Relaxed structures: Cm ScAl3N4(010) [wurtzite (11-20)] on R-3m Bi2Te3(0001)

2 cells of ScAl3N4(010) on 7 of Bi2Te3(0001), with [100] along [41-50]; the film is strained by +3.9% and −0.4% in the plane and −1.0% along its normal. The learned potential PET-MAD placed the film on the substrate, for up to three pairs of terminations. DFT then relaxed up to 6 Å on each side of the interface, with the rest of the substrate held and the rest of the film rigid, and the same atoms of each slab alone.

The interface (72 Al, 42 Bi, 96 N, 24 Sc and 63 Te atoms), relaxed in r2SCAN+rVV10:
297
Lattice="-2.1966 11.4138 0 -8.7864 -7.6092 0 0 0 64" pbc="T T F"
Te -8.779 -7.604 7.59
Te -6.583 -3.8 7.59
Te -8.779 0.005 7.59
Te -4.386 0.005 7.59
Te -6.583 3.81 7.59
Te -2.189 3.81 7.59
Te -4.386 7.614 7.59
Bi -8.78 -2.531 9.297
Bi -4.386 -2.531 9.297
Bi -6.583 1.273 9.297
Bi -2.19 1.273 9.297
Bi -8.78 5.078 9.297
Bi -4.386 5.078 9.297
Bi -2.19 8.882 9.297
Te -8.783 -5.069 11.361
Te -6.586 -1.264 11.361
Te -2.193 -1.264 11.361
Te -8.783 2.54 11.361
Te -4.39 2.54 11.361
Te -6.586 6.345 11.361
Te -2.193 6.345 11.361
Bi -6.59 -3.805 13.398
Bi -8.786 0 13.398
Bi -4.393 0 13.398
Bi 0 0 13.398
Bi -6.59 3.805 13.398
Bi -2.197 3.805 13.398
Bi -4.393 7.609 13.398
Te -8.786 -2.536 15.117
Te -4.393 -2.536 15.117
Te -6.59 1.268 15.117
Te -2.197 1.268 15.117
Te -8.786 5.073 15.117
Te -4.393 5.073 15.117
Te -2.197 8.877 15.117
Te -8.786 -5.073 18.129
Te -6.59 -1.268 18.129
Te -2.197 -1.268 18.129
Te -8.786 2.536 18.129
Te -4.393 2.536 18.129
Te -6.59 6.341 18.129
Te -2.197 6.341 18.129
Bi -6.59 -3.805 19.848
Bi -8.786 0 19.848
Bi -4.393 0 19.848
Bi 0 0 19.848
Bi -6.59 3.805 19.848
Bi -2.197 3.805 19.848
Bi -4.393 7.609 19.848
Te -8.786 -2.536 21.886
Te -4.393 -2.536 21.886
Te -6.59 1.268 21.886
Te -2.197 1.268 21.886
Te -8.786 5.073 21.886
Te -4.393 5.073 21.886
Te -2.197 8.877 21.886
Bi -8.786 -5.073 23.925
Bi -6.59 -1.268 23.925
Bi -2.197 -1.268 23.925
Bi -8.786 2.536 23.925
Bi -4.393 2.536 23.925
Bi -6.59 6.341 23.925
Bi -2.197 6.341 23.925
Te -6.59 -3.805 25.644
Te -8.786 0 25.644
Te -4.393 0 25.644
Te 0 0 25.644
Te -6.59 3.805 25.644
Te -2.197 3.805 25.644
Te -4.393 7.609 25.644
Te -8.786 -2.536 28.656
Te -4.393 -2.536 28.656
Te -6.59 1.268 28.656
Te -2.197 1.268 28.656
Te -8.786 5.073 28.656
Te -4.393 5.073 28.656
Te -2.197 8.877 28.656
Bi -8.786 -5.073 30.375
Bi -6.59 -1.268 30.375
Bi -2.197 -1.268 30.375
Bi -8.786 2.536 30.375
Bi -4.393 2.536 30.375
Bi -6.59 6.341 30.375
Bi -2.197 6.341 30.375
Te -6.605 -3.735 32.398
Te -4.408 -0.041 32.385
Te -6.5 3.805 32.371
Te -2.244 3.808 32.421
Te -2.202 11.398 32.386
Te -8.825 0.076 32.452
Te -4.404 7.597 32.496
Bi -8.81 -2.535 34.3
Bi -8.664 4.941 34.294
Bi -2.305 1.153 34.444
Bi -4.396 -2.629 34.501
Bi -6.594 1.219 34.452
Bi -2.234 8.783 34.528
Bi -4.324 5.033 34.666
Te -8.718 -5.128 35.799
Te -6.698 -1.291 36.119
Te -8.735 2.555 36.099
Te -6.649 6.276 36.222
Te -2.268 -1.26 36.289
Te -4.359 2.453 36.272
Te -2.154 6.335 36.322
Sc -4.644 -1.079 38.614
Sc -9.087 -4.882 38.665
N -8.931 0.992 38.707
N -4.569 4.826 38.704
N -5.754 -2.711 39.032
N -5.983 0.32 39.044
N -1.402 1.088 39.033
N -9.403 4.094 39.045
N -1.645 4.136 39.008
Al -3.879 6.463 39.047
N -4.978 7.908 39.008
Al -7.683 -0.264 39.111
Al -8.305 2.652 39.103
Al -3.342 3.538 39.085
Al -6.727 7.39 39.176
Al -2.359 11.229 39.254
N -7.866 -4.606 40.306
N -3.468 -0.811 40.287
Sc -10.231 0.715 40.264
Sc -5.838 4.537 40.268
Al -6.98 -2.96 40.41
N -8.298 -1.489 40.428
Al -2.61 0.849 40.418
N -3.915 2.326 40.44
N -7.042 2.834 40.438
Al -8.95 5.302 40.423
Al -1.318 5.256 40.438
N -2.648 6.634 40.431
Al -4.554 9.096 40.413
Al -5.702 1.463 40.455
N -7.195 6.117 40.458
N -2.799 9.909 40.476
Sc -9.144 -4.956 41.897
Sc -4.754 -1.15 41.876
N -9.042 1.066 41.923
N -4.649 4.874 41.93
N -5.988 -2.847 42.045
Al -7.865 -0.419 42.032
N -6.116 0.435 42.042
N -1.599 0.953 42.046
Al -8.146 2.723 42.022
Al -3.474 3.392 42.032
N -9.44 4.223 42.03
N -1.72 4.238 42.035
Al -3.752 6.527 42.011
N -5.046 8.026 42.019
Al -6.876 7.177 42.06
Al -2.486 10.977 42.078
N -3.582 -0.839 43.542
Sc -10.258 0.749 43.543
Sc -5.866 4.558 43.544
N -7.97 -4.641 43.551
Al -7.067 -2.991 43.583
N -8.359 -1.487 43.579
Al -2.679 0.811 43.585
Al -5.787 1.468 43.594
N -3.966 2.317 43.581
N -7.1 2.862 43.589
Al -9.007 5.279 43.597
Al -1.395 5.272 43.59
N -7.244 6.128 43.604
N -2.708 6.666 43.585
Al -4.618 9.081 43.592
N -2.853 9.927 43.611
Sc -9.188 -4.937 45.162
N -6.02 -2.832 45.162
Sc -4.795 -1.132 45.162
Al -7.909 -0.445 45.161
N -6.162 0.449 45.161
N -9.052 1.049 45.162
N -1.627 0.972 45.162
Al -8.158 2.703 45.163
Al -3.516 3.36 45.161
N -9.457 4.201 45.161
N -1.769 4.254 45.161
N -4.658 4.854 45.162
Al -3.764 6.508 45.163
Al -6.901 7.184 45.161
N -5.064 8.006 45.161
Al -2.508 10.989 45.161
N -7.953 -4.658 46.748
Al -7.059 -3.004 46.748
N -8.358 -1.506 46.746
N -3.56 -0.853 46.748
Sc -10.286 0.77 46.748
Al -2.666 0.801 46.748
Al -5.803 1.477 46.746
N -3.965 2.299 46.746
N -7.118 2.875 46.748
Sc -5.893 4.575 46.748
Al -9.007 5.262 46.746
Al -1.409 5.282 46.746
N -7.26 6.156 46.746
N -2.725 6.679 46.748
Al -4.614 9.067 46.746
N -2.867 9.961 46.746
Sc -9.188 -4.937 48.333
N -6.02 -2.832 48.333
Sc -4.795 -1.132 48.333
Al -7.909 -0.445 48.331
N -6.162 0.449 48.332
N -9.052 1.049 48.333
N -1.627 0.972 48.333
Al -8.158 2.703 48.333
Al -3.516 3.36 48.331
N -9.457 4.201 48.331
N -1.769 4.254 48.332
N -4.658 4.854 48.333
Al -3.764 6.508 48.333
Al -6.901 7.184 48.331
N -5.064 8.006 48.331
Al -2.508 10.989 48.331
N -7.953 -4.658 49.918
Al -7.059 -3.004 49.918
N -8.358 -1.506 49.916
N -3.56 -0.853 49.918
Sc -10.286 0.77 49.918
Al -2.666 0.801 49.918
Al -5.803 1.477 49.917
N -3.965 2.299 49.916
N -7.118 2.875 49.918
Sc -5.893 4.575 49.918
Al -9.007 5.262 49.916
Al -1.409 5.282 49.917
N -7.26 6.156 49.917
N -2.725 6.679 49.918
Al -4.614 9.067 49.916
N -2.867 9.961 49.917
Sc -9.188 -4.937 51.503
N -6.02 -2.832 51.503
Sc -4.795 -1.132 51.503
Al -7.909 -0.445 51.502
N -6.162 0.449 51.502
N -9.052 1.049 51.503
N -1.627 0.972 51.503
Al -8.158 2.703 51.504
Al -3.516 3.36 51.502
N -9.457 4.201 51.502
N -1.769 4.254 51.502
N -4.658 4.854 51.503
Al -3.764 6.508 51.504
Al -6.901 7.184 51.502
N -5.064 8.006 51.502
Al -2.508 10.989 51.502
Al -5.787 1.479 53.027
Al -8.987 5.278 53.039
Al -1.394 5.283 53.027
N -7.235 6.151 53.049
Al -4.594 9.083 53.039
N -2.842 9.955 53.049
N -7.965 -4.653 53.133
Al -7.056 -3.005 53.067
N -8.347 -1.494 53.069
N -3.572 -0.848 53.133
Sc -10.258 0.774 53.148
Al -2.663 0.8 53.067
N -3.954 2.311 53.069
N -7.099 2.872 53.065
Sc -5.865 4.578 53.148
N -2.706 6.676 53.065
N -6.125 0.409 54.618
N -1.732 4.213 54.618
N -5.974 -2.886 54.663
Al -7.876 -0.418 54.665
N -1.581 0.918 54.663
Al -8.11 2.744 54.694
Al -3.483 3.386 54.665
N -9.422 4.224 54.655
Al -3.717 6.549 54.694
Al -6.824 7.154 54.663
N -5.028 8.029 54.655
Al -2.431 10.958 54.663
Sc -9.153 -4.986 54.803
Sc -4.76 -1.181 54.803
N -9.008 1.081 54.782
N -4.615 4.886 54.782
Al -5.673 1.699 55.862
Al -1.28 5.504 55.862
Al -7.26 -3.05 55.984
Al -2.867 0.755 55.984
Al -8.827 5.484 55.956
Al -4.434 9.289 55.956
N -8.332 -1.586 56.083
N -3.939 2.219 56.083
N -6.937 2.946 56.129
N -7.113 6.002 56.079
N -2.544 6.751 56.129
N -2.72 9.807 56.079
N -7.878 -4.692 56.349
N -3.485 -0.887 56.349
Sc -10.193 0.773 56.443
Sc -5.8 4.577 56.443

The strained slab of Cm ScAl3N4(010) [wurtzite (11-20)] alone (72 Al, 96 N and 24 Sc atoms), relaxed in r2SCAN+rVV10:
192
Lattice="-2.1966 11.4138 0 -8.7864 -7.6092 0 0 0 32" pbc="T T F"
Sc -9.068 -4.906 7.088
Sc -4.675 -1.102 7.088
N -8.949 1.017 7.173
N -4.556 4.821 7.173
N -5.793 -2.735 7.451
N -5.997 0.297 7.479
N -1.4 1.07 7.45
N -9.398 4.116 7.468
N -1.604 4.101 7.479
N -5.004 7.921 7.467
Al -7.71 -0.225 7.591
Al -8.326 2.658 7.551
Al -3.317 3.579 7.591
Al -3.933 6.462 7.551
Al -6.737 7.419 7.704
Al -2.345 11.224 7.703
N -7.879 -4.618 8.743
N -3.486 -0.813 8.743
Sc -10.235 0.718 8.721
Sc -5.841 4.522 8.721
Al -6.997 -2.958 8.855
N -8.305 -1.483 8.891
Al -2.604 0.846 8.855
Al -5.707 1.45 8.891
N -3.912 2.322 8.892
N -7.048 2.824 8.887
Al -8.952 5.295 8.874
Al -1.314 5.255 8.891
N -7.198 6.112 8.933
N -2.655 6.629 8.887
Al -4.559 9.1 8.874
N -2.804 9.916 8.933
Sc -9.151 -4.952 10.345
Sc -4.758 -1.147 10.345
N -9.046 1.064 10.39
N -4.652 4.869 10.39
N -5.993 -2.85 10.493
Al -7.87 -0.419 10.497
N -6.118 0.437 10.494
N -1.6 0.955 10.493
Al -8.143 2.716 10.476
Al -3.476 3.386 10.497
N -9.439 4.219 10.482
N -1.725 4.241 10.494
Al -3.75 6.521 10.476
Al -6.878 7.174 10.534
N -5.045 8.024 10.482
Al -2.485 10.979 10.534
N -7.972 -4.643 12.002
Al -7.067 -2.993 12.039
N -8.357 -1.49 12.041
N -3.579 -0.839 12.002
Sc -10.259 0.753 12.005
Al -2.674 0.812 12.039
Al -5.786 1.468 12.05
N -3.963 2.315 12.041
N -7.098 2.862 12.046
Sc -5.866 4.557 12.005
Al -1.393 5.273 12.05
N -2.705 6.667 12.046
Al -9.009 5.277 12.052
N -7.246 6.126 12.069
Al -4.616 9.081 12.052
N -2.853 9.931 12.069
Sc -9.185 -4.936 13.621
N -6.017 -2.831 13.621
Sc -4.792 -1.131 13.621
Al -7.906 -0.444 13.619
N -6.159 0.45 13.62
N -1.624 0.974 13.621
N -9.049 1.051 13.621
Al -8.155 2.704 13.621
Al -3.513 3.361 13.619
N -9.454 4.203 13.619
N -1.766 4.255 13.62
N -4.655 4.855 13.621
Al -3.761 6.509 13.621
Al -6.898 7.185 13.619
N -5.061 8.007 13.619
Al -2.505 10.99 13.619
N -7.95 -4.656 15.206
Al -7.056 -3.002 15.206
N -8.355 -1.504 15.204
N -3.557 -0.852 15.206
Sc -10.283 0.771 15.206
Al -2.663 0.802 15.206
Al -5.8 1.478 15.205
N -3.962 2.3 15.204
N -7.115 2.876 15.206
Sc -5.89 4.576 15.206
Al -9.005 5.263 15.204
Al -1.407 5.283 15.205
N -7.257 6.157 15.205
N -2.722 6.68 15.206
Al -4.611 9.068 15.204
N -2.864 9.962 15.205
Sc -9.185 -4.936 16.791
N -6.017 -2.831 16.791
Sc -4.792 -1.131 16.791
Al -7.906 -0.444 16.79
N -6.159 0.45 16.79
N -1.624 0.974 16.791
N -9.049 1.051 16.791
Al -8.155 2.704 16.792
Al -3.513 3.361 16.79
N -9.454 4.203 16.79
N -1.766 4.255 16.79
N -4.655 4.855 16.791
Al -3.761 6.509 16.792
Al -6.898 7.185 16.79
N -5.061 8.007 16.79
Al -2.505 10.99 16.79
N -7.95 -4.656 18.377
Al -7.056 -3.002 18.377
N -8.355 -1.504 18.375
N -3.557 -0.852 18.377
Sc -10.283 0.771 18.377
Al -2.663 0.802 18.377
Al -5.8 1.478 18.375
N -3.962 2.3 18.375
N -7.115 2.876 18.377
Sc -5.89 4.576 18.377
Al -9.005 5.263 18.375
Al -1.407 5.283 18.375
N -7.257 6.157 18.376
N -2.722 6.68 18.377
Al -4.611 9.068 18.375
N -2.864 9.962 18.376
Sc -9.185 -4.936 19.962
N -6.017 -2.831 19.962
Sc -4.792 -1.131 19.962
Al -7.906 -0.444 19.96
N -6.159 0.45 19.961
N -1.624 0.974 19.962
N -9.049 1.051 19.962
Al -8.155 2.704 19.962
Al -3.513 3.361 19.96
N -9.454 4.203 19.96
N -1.766 4.255 19.961
N -4.655 4.855 19.962
Al -3.761 6.509 19.962
Al -6.898 7.185 19.96
N -5.061 8.007 19.96
Al -2.505 10.99 19.96
Al -7.053 -3.003 21.526
N -8.344 -1.492 21.527
Al -2.66 0.801 21.526
Al -5.784 1.48 21.485
N -3.951 2.312 21.527
N -7.096 2.873 21.523
Al -8.984 5.279 21.498
Al -1.391 5.284 21.485
N -7.232 6.152 21.508
N -2.703 6.678 21.523
Al -4.591 9.084 21.498
N -2.839 9.957 21.508
N -7.962 -4.652 21.592
N -3.569 -0.847 21.592
Sc -10.255 0.775 21.607
Sc -5.862 4.58 21.607
N -5.971 -2.885 23.122
Al -7.873 -0.417 23.123
N -6.122 0.41 23.077
N -1.578 0.92 23.122
Al -3.48 3.388 23.123
N -9.419 4.225 23.113
N -1.729 4.215 23.077
Al -6.821 7.155 23.122
N -5.026 8.03 23.113
Al -2.428 10.96 23.122
N -9.005 1.083 23.24
Al -8.107 2.746 23.153
N -4.612 4.887 23.24
Al -3.714 6.55 23.153
Sc -9.15 -4.985 23.261
Sc -4.757 -1.18 23.261
Al -5.67 1.7 24.321
Al -1.277 5.505 24.321
Al -7.257 -3.049 24.442
Al -2.864 0.756 24.442
Al -8.824 5.485 24.414
Al -4.431 9.29 24.414
N -8.329 -1.585 24.541
N -3.936 2.22 24.541
N -7.111 6.003 24.537
N -2.717 9.808 24.537
N -6.934 2.948 24.587
N -2.541 6.752 24.587
N -7.875 -4.691 24.808
N -3.482 -0.886 24.808
Sc -10.19 0.774 24.902
Sc -5.797 4.579 24.902
